Relaxed crystal structures

Sr2Ti3O8 (C2/m), relaxed in HSE06:
{"group": "C2/m", "cell": {"a": 11.717, "b": 6.123, "c": 5.106, "beta": 110.12}, "sites": [["Sr", "4i", 0.2761, 0, 0.8318], ["Ti", "2a", 0, 0, 0], ["Ti", "4h", 0, 0.2654, 0.5], ["O", "4i", 0.0943, 0, 0.3989], ["O", "4i", 0.3998, 0, 0.5327], ["O", "8j", 0.0958, 0.2172, 0.8854]]}

Ti8O13 (R-3), relaxed in r2SCANh:
{"group": "R-3", "cell": {"a": 7.705, "c": 13.935}, "sites": [["Ti", "6c", 0, 0, 0.2774], ["Ti", "18f", 0.0244, 0.2291, 0.9174], ["O", "3a", 0, 0, 0], ["O", "18f", 0.0281, 0.2121, 0.1734], ["O", "18f", 0.0812, 0.2436, 0.6638]]}

SrO2 (Immm), relaxed in HSE06:
{"group": "Immm", "cell": {"a": 4.2, "b": 4.444, "c": 4.893}, "sites": [["Sr", "2a", 0, 0, 0], ["O", "4h", 0, 0.1655, 0.5]]}
